Relaxed structures: amorphous SiO2/HfO2 with an oxide layer of 75% Nd and 25% V

Each slab has the added oxide between SiO2 below and HfO2 above. Learned potentials melted, quenched and relaxed it. DFT then relaxed only its middle, for up to 12 steps.

A slab (Hf24Nd6O110Si24V2), relaxed in r2SCAN:
166
Lattice="10.5 0 0 0 10.5 0 0 0 30" pbc="T T F"
O 2.996 5.014 5.303
O 5.246 6.572 5.644
O 5.366 3.873 5.704
Si 4.455 5.193 6.006
O 7.318 8.254 6.238
O 0.257 4.085 6.267
O 7.016 1.911 6.442
Si 1.819 4.564 6.37
O 10.146 8.079 6.592
Si 5.887 7.631 6.728
O 3.101 0.407 6.824
O 2.465 3.141 6.892
Si 5.922 2.995 6.964
O 1.563 6.036 7.034
O 4.772 8.794 6.981
Si 8.675 8.676 7.076
O 8.685 10.321 7.125
O 2.119 8.527 7.41
Si 8.118 1.306 7.476
Si 0.922 7.451 7.473
Si 3.167 1.871 7.572
O 9.255 2.443 7.587
Si 3.418 9.474 7.557
O 4.739 2.2 7.72
Si 10.026 3.853 7.721
O 4.248 5.209 7.664
O 6.521 4.073 8.055
O 9.201 5.213 8.121
O 6.17 6.789 8.102
O 8.483 7.932 8.502
Si 5.619 5.339 8.574
O 7.323 1.287 8.891
O 0.644 3.569 8.875
O 2.486 1.594 9.027
Si 9.276 6.598 9.02
O 0.328 7.123 8.966
O 3.622 9.763 9.16
Si 2.526 0.218 9.959
O 1.081 9.931 9.987
O 5.3 5.365 10.118
O 2.932 4.088 10.183
Si 1.299 4.076 10.316
Si 7.748 0.869 10.396
O 8.8 6.249 10.51
O 9.111 10.471 10.561
Si 4.247 4.56 11.039
O 0.725 5.486 10.983
O 6.55 0.023 11.078
O 7.741 2.324 11.147
Si 10.432 9.675 11.124
O 0.951 3.02 11.512
O 10.297 8.077 11.544
O 2.825 0.497 11.555
Si 10.024 6.458 11.565
O 5.189 3.393 11.698
O 3.623 5.64 12.045
Si 6.658 2.887 12.237
O 0.449 10.382 12.494
Si 6.413 0.018 12.697
Si 1.946 0.351 12.956
O 7.461 4.091 12.965
O 9.491 5.902 13.005
Si 0.987 3.214 13.128
O 6.358 1.595 13.203
O 5.233 9.621 13.202
O 7.856 9.881 13.248
Si 3.066 5.611 13.563
O 1.715 1.854 13.687
O 9.958 3.378 13.675
O 1.82 4.515 13.662
Si 8.822 4.574 13.726
O 2.637 7.097 14.014
O 2.509 9.988 14.184
O 4.36 5.091 14.373
Nd 4.572 8.366 14.845
V 8.267 9.574 14.916
O 9.466 8.36 15.182
O 8.402 4.814 15.262
O 6.927 8.786 15.613
O 8.508 0.553 15.654
Nd 1.267 7.976 15.829
Nd 2.589 0.973 16.233
O 2.811 3.432 16.285
Hf 4.603 4.727 16.293
O 2.667 5.917 16.375
O 4.074 9.787 16.437
Nd 8.27 2.637 16.596
O 5.857 3.225 16.619
O 5.7 6.36 16.625
Nd 8.166 6.812 16.576
O 0.228 3.332 16.716
V 1.542 4.582 16.687
O 0.173 6.124 16.749
O 0.865 10.04 16.677
O 7.007 1.457 18.263
O 7.001 7.929 18.344
Nd 5.565 9.927 18.298
O 9.568 1.33 18.449
O 4.252 1.45 18.416
O 1.653 4.633 18.445
O 1.562 8.117 18.411
O 9.548 8.091 18.411
O 1.619 1.274 18.476
O 4.34 4.699 18.452
O 6.948 4.738 18.49
O 4.316 7.962 18.606
O 9.6 4.659 18.703
Hf 0.449 9.961 18.667
Hf 5.683 2.957 18.781
Hf 0.367 2.908 18.939
Hf 5.667 6.444 18.868
Hf 0.353 6.464 18.878
Hf 8.223 1.169 20.03
Hf 2.992 8.193 20.043
Hf 8.229 8.23 20.038
Hf 3.051 1.193 20.05
Hf 3.071 4.679 20.123
Hf 8.193 4.703 20.134
O 1.865 9.94 20.131
O 7.161 9.953 20.085
O 1.878 6.38 20.25
O 7.1 2.929 20.303
O 1.874 2.985 20.321
O 7.1 6.47 20.379
O 4.333 9.989 20.442
O 9.667 9.95 20.405
O 4.419 2.99 20.504
O 9.643 6.499 20.52
O 9.641 2.88 20.554
O 4.409 6.321 20.552
O 3.246 1.202 22.191
O 8.497 1.202 22.18
O 3.247 4.681 22.189
O 8.498 4.68 22.182
O 3.26 8.191 22.186
O 8.511 8.191 22.177
O 0.527 1.193 22.387
O 5.775 1.193 22.386
O 0.528 4.686 22.387
O 5.776 4.686 22.386
O 0.538 8.189 22.377
O 5.786 8.19 22.374
Hf 4.659 2.94 22.677
Hf 9.911 2.939 22.67
Hf 4.671 6.439 22.668
Hf 9.924 6.437 22.664
Hf 4.671 9.94 22.67
Hf 9.923 9.94 22.662
Hf 2.001 1.19 23.778
Hf 7.254 1.192 23.769
Hf 2.003 4.686 23.777
Hf 7.254 4.686 23.77
Hf 2.009 8.188 23.771
Hf 7.261 8.189 23.762
O 8.548 2.941 24.149
O 3.305 6.438 24.141
O 8.556 6.438 24.132
O 3.305 9.942 24.142
O 8.556 9.943 24.131
O 0.853 2.939 24.2
O 3.297 2.942 24.159
O 6.106 2.941 24.199
O 0.864 6.442 24.195
O 6.116 6.444 24.19
O 0.863 9.936 24.193
O 6.117 9.937 24.192

A slab (Hf24Nd6O110Si24V2), relaxed in r2SCAN:
166
Lattice="10.5 0 0 0 10.5 0 0 0 30" pbc="T T F"
O 10.183 8.895 5.382
O 0.717 1.18 5.605
O 10.373 3.712 5.731
O 9.416 6.224 5.653
O 7.665 4.291 6.002
O 4.187 0.811 6.1
O 5.076 3.48 6.145
Si 9.2 7.764 6.148
Si 0.645 10.102 6.077
O 7.568 8.087 6.201
O 2.205 9.547 6.233
O 2.51 2.918 6.282
Si 9.216 4.729 6.307
Si 0.905 2.618 6.407
O 4.89 8.663 6.555
Si 3.995 2.358 6.674
O 5.842 6.102 6.712
Si 6.223 4.49 6.75
Si 3.746 9.859 6.773
Si 6.169 7.696 7.01
O 10.27 10.38 7.41
O 9.73 7.758 7.683
O 9.373 4.705 7.937
O 0.59 2.769 8.027
O 4.166 2.169 8.294
O 6.368 3.982 8.278
Si 9.988 9.17 8.424
O 3.679 10.112 8.393
O 6.127 0.39 8.575
O 6.428 7.874 8.634
Si 10.389 3.931 8.949
O 0.977 9.071 9.044
Si 4.596 0.791 9.056
O 8.571 9.499 9.101
O 2.875 7.111 9.552
Si 6.174 4.681 9.745
Si 7.25 10.33 9.654
O 0.933 4.771 9.802
O 9.401 3.207 10.024
O 4.621 5.079 10.061
Si 7.102 7.687 10.126
Si 1.679 8.087 10.141
O 6.923 6.05 10.152
O 7.885 1.1 10.403
O 4.443 0.912 10.626
O 6.543 9.201 10.607
O 6.768 3.49 10.658
Si 3.694 6.244 10.674
Si 8.139 2.633 10.797
O 0.665 7.059 10.888
O 8.443 7.693 11.082
Si 0.98 5.49 11.286
O 2.371 9.018 11.29
O 4.427 7.386 11.619
O 2.62 5.483 11.665
Si 4.545 1.045 12.237
Si 3.533 8.59 12.342
O 8.39 2.678 12.428
O 0.188 4.771 12.44
O 6.088 1.368 12.638
Si 8.447 7.728 12.717
O 3.566 2.132 12.825
O 4.335 9.968 12.793
O 7.359 6.535 13.118
Si 7.012 2.468 13.346
O 7.703 9.105 13.251
O 6.193 3.905 13.381
O 9.864 7.594 13.414
O 2.998 8.108 13.779
Nd 3.54 4.081 14.004
Nd 9.911 3.646 14.338
V 6.743 5.388 14.278
O 7.573 2.145 14.788
Nd 0.737 8.656 14.838
O 9.416 10.235 14.845
O 2.348 10.456 14.931
O 1.553 3.721 15.044
O 5.295 5.754 14.975
V 7.626 9.555 14.962
O 5.985 10.227 15.078
Hf 4.041 9.531 15.17
O 8.002 4.899 15.273
O 4.194 2.803 15.692
O 7.662 8.148 15.695
O 10.179 2.026 16.046
Si 9.603 0.543 16.296
Nd 2.194 1.783 16.38
O 3.719 7.977 16.377
Nd 6.01 1.817 16.514
O 1.156 7.125 16.564
O 8.055 0.187 16.813
O 4.161 0.201 16.878
O 0.396 10.216 16.899
Si 2.508 7.532 17.311
O 2.667 3.579 18.41
Nd 0.57 4.901 18.42
O 2.824 6.32 18.398
O 2.319 8.761 18.421
O 5.927 3.573 18.465
O 9.141 3.612 18.508
O 9.144 6.217 18.626
O 5.957 8.963 18.628
O 2.33 0.874 18.695
O 5.984 0.936 18.686
O 5.9 6.095 18.729
O 9.408 8.918 18.725
O 9.468 0.925 18.781
Hf 4.258 10.147 18.869
Hf 4.266 4.77 18.999
Hf 7.631 4.883 19.043
Hf 0.591 10.114 19.015
Hf 7.721 10.074 18.985
Hf 2.396 2.287 20.157
Hf 5.947 2.256 20.227
Hf 9.416 2.346 20.166
O 0.683 3.37 20.172
Hf 5.908 7.542 20.151
Hf 9.407 7.487 20.166
Hf 2.397 7.471 20.255
O 4.101 8.622 20.298
O 7.649 8.616 20.45
O 0.734 8.656 20.447
O 4.212 3.4 20.462
O 7.608 3.439 20.503
O 0.739 6.133 20.466
O 4.196 0.856 20.565
O 7.649 0.862 20.627
O 4.087 6.06 20.633
O 0.692 0.89 20.674
O 7.652 6.111 20.677
O 2.415 2.007 22.301
O 5.914 2.005 22.302
O 9.421 2.009 22.303
O 2.413 7.257 22.3
O 5.918 7.253 22.298
O 9.425 7.259 22.301
O 2.412 4.729 22.498
O 5.914 4.727 22.495
O 9.415 4.73 22.495
O 2.416 9.98 22.501
O 5.915 9.977 22.495
O 9.417 9.98 22.5
Hf 0.666 0.595 22.788
Hf 4.165 0.593 22.786
Hf 7.664 0.592 22.787
Hf 0.664 5.846 22.784
Hf 4.162 5.842 22.78
Hf 7.663 5.842 22.782
Hf 2.411 3.257 23.887
Hf 5.912 3.255 23.886
Hf 9.415 3.259 23.887
Hf 2.416 8.506 23.887
Hf 5.915 8.503 23.884
Hf 9.418 8.508 23.889
O 0.665 1.965 24.26
O 4.163 1.96 24.26
O 7.661 1.96 24.258
O 0.661 4.407 24.313
O 4.163 4.401 24.308
O 7.663 4.403 24.309
O 0.665 7.213 24.26
O 4.166 7.208 24.253
O 7.666 7.21 24.253
O 0.667 9.655 24.317
O 4.167 9.65 24.312
O 7.663 9.652 24.312

A slab (Hf24Nd6O110Si24V2), relaxed in r2SCAN:
166
Lattice="10.5 0 0 0 10.5 0 0 0 30" pbc="T T F"
O 1.71 0.561 5.395
O 2.025 3.406 5.522
O 8.828 3.955 5.833
O 2.77 6.049 5.785
O 9.518 6.581 5.774
O 4.935 7.755 5.898
O 2.35 8.626 5.902
O 10.242 9.147 5.868
Si 1.447 2 6.115
O 10.325 1.927 6.238
Si 1.227 9.735 6.238
O 7.623 1.511 6.343
Si 3.375 7.465 6.353
O 7.717 8.217 6.449
Si 2.111 4.739 6.498
Si 8.882 2.516 6.61
Si 9.522 5.212 6.617
Si 9.323 7.994 6.557
Si 6.15 8.318 6.869
O 0.576 4.932 6.997
O 5.924 9.937 6.961
Si 6.875 0.625 7.509
O 2.175 1.933 7.573
O 3.033 4.495 7.794
O 1.116 10.161 7.827
O 8.635 5.38 7.985
O 3.365 7.484 7.978
O 9.944 7.774 8.063
O 8.842 2.826 8.208
O 5.944 7.46 8.249
O 8.086 10.448 8.354
O 5.98 1.523 8.502
Si 1.67 0.915 8.725
Si 8.258 4.146 8.96
Si 4.543 7.228 9.068
O 6.67 3.954 9.183
Si 3.383 4.43 9.362
Si 5.797 2.66 9.632
Si 10.252 8.056 9.617
O 2.772 0.293 9.742
O 0.767 1.871 9.716
O 4.27 3.121 9.654
O 4.236 5.777 9.728
Si 8.488 10.322 9.903
O 9.921 9.611 9.956
O 1.271 7.846 10.196
O 4.593 8.368 10.195
O 2.053 4.184 10.259
O 8.911 4.266 10.4
O 9.294 7.161 10.58
O 8.547 1.197 10.735
O 7.382 9.383 10.655
Si 1.321 2.879 10.91
O 6.159 2.072 11.103
Si 2.645 0.404 11.365
Si 4.382 8.705 11.741
O 2.337 1.924 11.778
Si 1.568 8.242 11.769
Si 7.502 1.656 11.912
O 0.213 3.413 11.935
O 1.504 9.872 11.932
Si 9.223 4.039 11.979
O 4.018 10.285 11.99
Si 9.368 7.067 12.211
O 3.089 7.816 12.195
Si 7.205 9.222 12.254
O 8.178 2.947 12.607
O 9.039 5.54 12.591
O 0.363 7.595 12.636
O 5.764 8.54 12.564
O 7.304 0.273 12.85
O 8.319 8.183 12.85
O 3.823 4.351 13.822
O 5.83 2.316 14.355
O 10.14 4.029 14.521
V 4.413 3.155 14.847
O 2.139 8.035 14.906
O 9.694 0.887 14.984
O 9.771 6.789 14.993
O 3.148 1.994 15.122
O 5.108 7.54 15.329
Nd 0.009 9.086 15.302
Nd 3.607 9.723 15.299
Nd 3.325 6.155 15.404
Nd 7.376 1.002 15.63
V 10.097 5.241 15.645
Nd 0.777 2.099 15.896
Nd 7.155 7.305 16.091
O 4.836 4.229 16.197
O 1.313 4.934 16.241
O 8.343 9.341 16.172
O 1.63 10.402 16.248
O 8.512 4.992 16.344
O 5.506 10.28 16.302
O 10.466 8.668 17.841
O 3.44 8.752 17.794
O 10.35 3.357 17.86
O 3.353 5.978 17.909
O 10.359 0.705 17.997
O 7.195 0.773 17.968
O 6.865 3.433 18.038
O 6.762 5.989 18.009
O 3.237 3.462 18.096
O 10.289 5.911 18.133
O 6.854 8.632 18.084
O 3.408 0.708 18.16
Hf 5.072 4.506 18.277
Hf 8.684 9.79 18.297
Hf 1.695 9.934 18.292
Hf 5.143 9.905 18.286
Hf 1.574 4.647 18.356
Hf 8.559 4.599 18.391
Hf 3.403 7.276 19.495
Hf 10.426 7.303 19.548
Hf 6.902 2.006 19.573
Hf 10.336 1.99 19.573
Hf 3.311 2.074 19.6
Hf 6.816 7.251 19.619
O 1.681 8.402 19.7
O 8.682 8.351 19.735
O 5.1 3.109 19.767
O 8.649 3.129 19.823
O 1.508 3.165 19.823
O 5.066 8.391 19.781
O 1.581 0.621 19.997
O 5.28 0.598 19.97
O 8.651 0.563 20.025
O 5.08 5.837 19.972
O 8.511 5.845 20.018
O 1.659 5.889 19.987
O 3.368 1.743 21.686
O 10.362 1.747 21.68
O 6.869 1.75 21.691
O 3.377 6.991 21.681
O 6.884 6.998 21.685
O 10.367 6.993 21.676
O 3.373 4.464 21.882
O 6.872 4.471 21.888
O 10.372 4.465 21.878
O 3.375 9.716 21.873
O 6.873 9.72 21.881
O 10.37 9.719 21.87
Hf 1.621 0.331 22.159
Hf 5.124 0.334 22.172
Hf 8.621 0.339 22.165
Hf 1.622 5.577 22.163
Hf 5.124 5.582 22.17
Hf 8.626 5.586 22.167
Hf 3.369 2.993 23.274
Hf 6.87 3 23.278
Hf 10.369 2.994 23.27
Hf 3.375 8.245 23.264
Hf 6.878 8.248 23.27
Hf 10.373 8.247 23.26
O 1.614 1.697 23.635
O 5.116 1.7 23.648
O 8.622 1.705 23.643
O 1.623 6.95 23.629
O 5.128 6.951 23.64
O 8.633 6.954 23.642
O 1.62 4.141 23.697
O 5.117 4.144 23.702
O 8.623 4.148 23.699
O 1.624 9.392 23.684
O 5.123 9.392 23.694
O 8.626 9.398 23.692

A slab (Hf24Nd6O110Si24V2), relaxed in r2SCAN:
166
Lattice="10.5 0 0 0 10.5 0 0 0 30" pbc="T T F"
O 8.546 9.016 5.355
O 9.991 1.163 5.552
O 8.214 6.169 5.585
O 1.482 3.083 5.98
O 9.409 3.753 5.997
Si 7.879 7.685 6.118
Si 9.007 10.452 6.106
O 6.736 4.058 6.181
O 7.59 0.715 6.323
Si 10.462 2.546 6.341
O 2.165 5.665 6.264
O 6.249 7.796 6.274
Si 8.198 4.75 6.428
O 4.088 3.887 6.601
O 3.49 7.952 6.567
Si 2.477 4.132 6.748
O 5.176 10.099 6.79
Si 4.969 8.501 7.012
Si 5.566 3.624 7.229
Si 2.273 7.023 7.162
O 0.841 7.789 7.211
Si 6.334 0.602 7.342
O 9.816 9.944 7.432
O 5.664 2.043 7.542
O 8.616 7.689 7.556
O 10.492 2.224 7.924
Si 10.016 8.405 7.932
O 8.33 4.993 8.044
O 2.137 4.033 8.333
O 5.89 4.426 8.628
O 4.992 8.235 8.601
O 6.987 0.029 8.707
O 2.608 6.528 8.687
Si 7.31 4.896 9.308
Si 0.087 1.572 9.429
Si 3.665 7.638 9.398
O 10.102 7.926 9.474
O 1.207 0.421 9.727
O 2.708 8.855 9.777
O 9.163 0.971 9.892
Si 2.1 3.667 9.872
O 7.71 6.336 10.004
O 3.431 2.779 10.127
Si 7.792 0.045 10.155
O 0.722 2.874 10.269
Si 8.793 7.534 10.407
O 8.023 8.945 10.454
O 7.207 3.838 10.576
O 4.294 6.851 10.636
Si 2.226 10.08 10.7
O 2.381 4.92 10.865
O 3.588 0.438 11.023
O 7.072 0.537 11.474
Si 3.725 1.959 11.477
Si 3.681 5.647 11.489
Si 6.196 3.674 11.844
O 9.484 7.072 11.789
O 4.988 4.79 11.899
O 5.206 2.357 12.057
O 1.663 9.648 12.134
O 2.659 2.36 12.697
O 3.015 6.331 12.817
O 9.768 3.086 13.001
O 7.147 3.842 13.138
Si 9.186 7.133 13.388
O 4.31 9.545 13.417
Nd 6.583 9.907 13.432
V 0.868 2.41 13.471
O 7.893 8.008 13.662
Si 8.637 3.997 13.8
O 9.138 5.533 13.872
O 0.687 0.86 14.005
Hf 2.492 9.633 13.988
O 0.004 7.735 14.187
O 5.426 6.656 14.262
V 3.727 6.508 14.365
O 6.273 1.417 14.606
Nd 4.256 2.485 14.822
O 1.133 3.179 14.874
O 3.128 7.887 15.114
O 3.112 0.568 15.27
O 8.53 3.425 15.333
O 3.403 5.105 15.261
Si 6.136 6.985 15.744
O 8.272 0.069 15.811
Si 0.343 7.878 15.796
O 7.356 6.021 15.909
O 6.239 8.617 15.867
O 1.209 9.26 15.921
Hf 7.467 1.858 16.17
O 0.96 6.421 16.261
Nd 1.236 1.248 16.619
O 2.928 3.006 16.7
O 9.458 7.871 16.677
O 5.654 2.513 16.865
O 4.982 6.7 16.896
Nd 9.162 5.374 17.012
Hf 2.623 5.535 17.214
Nd 4.132 9.219 17.217
Hf 7.875 9.162 17.15
O 8.94 1.95 17.689
O 3.103 0.756 17.962
O 6.272 10.384 17.962
O 1.234 4.421 18.103
O 2.718 7.358 18.142
Hf 4.221 2.704 18.155
O 7.251 4.425 18.317
O 7.298 7.421 18.28
O 4.171 4.691 18.432
Hf 5.898 5.987 18.733
O 8.894 9.707 18.822
O 0.723 0.803 18.912
Hf 9.334 1.12 19.386
O 9.584 5.385 19.475
O 4.156 9.543 19.64
Hf 5.913 0.241 19.9
O 4.449 1.696 19.905
Hf 2.554 0.603 19.973
Hf 0.881 4.218 20.018
O 4.781 6.908 19.99
Hf 8.076 4.027 20.084
Hf 3.015 7.648 20.142
Nd 8.729 7.671 20.055
O 7.27 2.01 20.247
O 9.8 2.93 20.215
O 1.892 2.501 20.553
O 7.11 5.775 20.571
O 1.759 5.971 20.588
O 1.774 9.3 20.612
O 6.991 9.31 20.685
O 3.114 0.595 22.254
O 8.366 0.597 22.263
O 3.113 4.099 22.256
O 8.363 4.1 22.263
O 3.115 7.597 22.254
O 8.366 7.596 22.261
O 0.587 0.602 22.453
O 5.839 0.604 22.453
O 0.585 4.101 22.451
O 5.838 4.103 22.454
O 0.588 7.601 22.453
O 5.839 7.603 22.455
Hf 1.701 2.353 22.738
Hf 6.953 2.353 22.745
Hf 1.702 5.851 22.739
Hf 6.953 5.852 22.747
Hf 1.703 9.351 22.739
Hf 6.954 9.353 22.746
Hf 4.366 0.601 23.839
Hf 9.618 0.601 23.846
Hf 4.366 4.101 23.84
Hf 9.618 4.101 23.845
Hf 4.366 7.601 23.84
Hf 9.618 7.601 23.845
O 3.071 2.35 24.209
O 8.323 2.353 24.218
O 3.073 5.853 24.21
O 8.323 5.853 24.221
O 3.073 9.349 24.212
O 8.325 9.349 24.22
O 0.264 2.353 24.267
O 5.512 2.352 24.267
O 0.266 5.851 24.265
O 5.513 5.851 24.268
O 0.265 9.353 24.265
O 5.513 9.354 24.267

A slab (Hf24Nd6O110Si24V2), relaxed in r2SCAN:
166
Lattice="10.5 0 0 0 10.5 0 0 0 30" pbc="T T F"
O 1.194 2.421 5.361
O 9.444 0.815 5.72
O 1.853 4.984 5.743
O 3.773 2.955 5.786
O 1.628 7.661 5.838
O 5.391 8.342 5.994
O 7.312 9.922 6.019
O 5.031 0.62 6.135
Si 2.246 3.444 6.078
O 3.962 6.274 6.064
O 1.341 10.381 6.139
Si 0.433 1.247 6.182
O 9.752 8.802 6.309
Si 2.404 6.354 6.433
O 6.418 5.698 6.565
Si 0.856 8.887 6.577
Si 5.823 9.786 6.608
Si 8.786 10.09 6.572
Si 4.861 2.137 6.693
O 6.269 3.005 6.705
Si 5.295 6.881 6.708
Si 6.443 4.4 7.558
O 0.125 1.775 7.686
O 2.088 3.343 7.677
O 2.34 6.485 8.062
O 4.353 1.982 8.244
O 1.108 8.76 8.174
O 5.719 9.681 8.237
O 8.699 10.322 8.187
O 5.27 7.155 8.31
O 5.158 4.375 8.553
O 7.704 4.504 8.588
Si 0.986 2.712 8.666
Si 1.553 7.498 9.076
Si 5.941 8.342 9.165
O 0.121 3.906 9.313
Si 4.547 3.124 9.377
O 7.514 8.322 9.498
O 0.386 6.617 9.718
Si 8.266 9.779 9.653
O 1.435 1.643 9.81
O 3.27 3.702 10.189
Si 7.876 4.46 10.228
O 7.252 0.374 10.273
Si 0.174 5.146 10.326
O 2.468 8.01 10.293
O 5.513 2.45 10.463
O 8.075 2.873 10.475
O 5.036 8.616 10.471
O 9.438 9.504 10.73
O 9.174 5.203 10.806
O 3.193 0.009 10.917
Si 6.932 1.821 10.9
Si 3.575 8.922 11.091
Si 1.914 0.964 11.208
O 6.782 5.19 11.196
O 1.284 4.825 11.487
Si 2.571 3.787 11.65
O 0.854 0.051 12.026
O 2.223 2.281 12.133
Si 9.942 9.785 12.254
O 6.906 1.76 12.476
O 3.503 8.474 12.626
Si 7.013 5.926 12.684
O 3.409 4.55 12.782
O 6.144 7.228 12.829
O 8.97 0.242 13.095
O 8.574 6.233 13.076
O 10.127 8.418 13.143
Nd 2.238 6.749 13.595
Si 7.593 0.932 13.669
O 6.624 4.782 13.811
Si 9.448 7.189 14.087
O 6.537 10.384 14.227
Hf 4.78 4.201 14.265
Nd 5.234 8.54 14.38
O 4.962 2.323 14.481
O 0.222 6.265 14.483
O 8.022 1.976 14.831
O 3.991 6.11 14.812
O 2.8 8.514 15.254
O 8.553 7.455 15.4
Nd 8.688 4.513 15.601
O 4.374 0.082 16.058
Hf 5.966 1.693 16.106
O 10.318 3.247 16.297
O 4.259 4.205 16.27
O 5.545 7.221 16.338
V 2.945 9.754 16.396
O 1.53 0.195 16.543
O 6.836 3.499 16.543
Nd 9.534 1.085 16.588
O 7.237 0.362 16.748
V 4.448 5.889 16.732
O 2.97 6.246 17.452
Nd 7.512 7.561 17.655
O 8.32 5.276 17.919
Nd 1.564 3.676 18.049
O 3.104 9.115 18.056
O 5.512 5.456 18.222
O 8.659 9.511 18.232
O 5.657 1.958 18.3
O 2.96 1.848 18.372
O 8.262 2.083 18.45
O 0.507 5.781 18.38
O 0.316 1.707 18.465
O 5.939 9.109 18.543
Hf 7.034 3.792 18.597
O 0.632 9.021 18.569
Hf 7.09 0.291 18.831
Hf 1.681 7.351 18.787
Hf 1.779 0.285 18.886
O 3.311 4.005 19.731
O 8.611 7.311 19.775
Hf 4.309 2.074 19.878
Hf 9.634 5.558 19.899
O 3.288 7.253 19.95
Hf 4.59 8.982 19.981
Hf 9.627 9.088 19.993
Hf 9.59 2.122 20.061
O 8.436 3.912 20.14
Hf 4.526 5.563 20.057
O 3.29 0.166 20.208
O 0.462 3.762 20.298
O 5.787 3.791 20.348
O 8.485 0.321 20.358
O 5.752 0.365 20.442
O 0.539 0.29 20.503
O 0.569 7.275 20.485
O 5.734 7.273 20.505
O 4.619 2.048 22.106
O 9.869 2.05 22.104
O 4.617 5.551 22.105
O 9.867 5.551 22.103
O 4.617 9.049 22.103
O 9.868 9.052 22.103
O 1.897 2.042 22.3
O 7.146 2.044 22.301
O 1.896 5.541 22.3
O 7.146 5.542 22.302
O 1.896 9.043 22.3
O 7.146 9.043 22.299
Hf 0.783 0.293 22.589
Hf 6.033 0.292 22.588
Hf 0.783 3.792 22.588
Hf 6.033 3.794 22.59
Hf 0.784 7.293 22.586
Hf 6.033 7.293 22.588
Hf 3.369 2.042 23.69
Hf 8.62 2.043 23.69
Hf 3.368 5.542 23.689
Hf 8.62 5.543 23.688
Hf 3.369 9.041 23.688
Hf 8.619 9.043 23.689
O 2.224 0.292 24.114
O 4.665 0.294 24.061
O 7.474 0.293 24.113
O 9.915 0.297 24.062
O 2.223 3.791 24.115
O 4.664 3.797 24.061
O 7.474 3.792 24.117
O 9.915 3.798 24.059
O 2.224 7.291 24.112
O 4.664 7.297 24.061
O 7.474 7.293 24.114
O 9.915 7.298 24.059
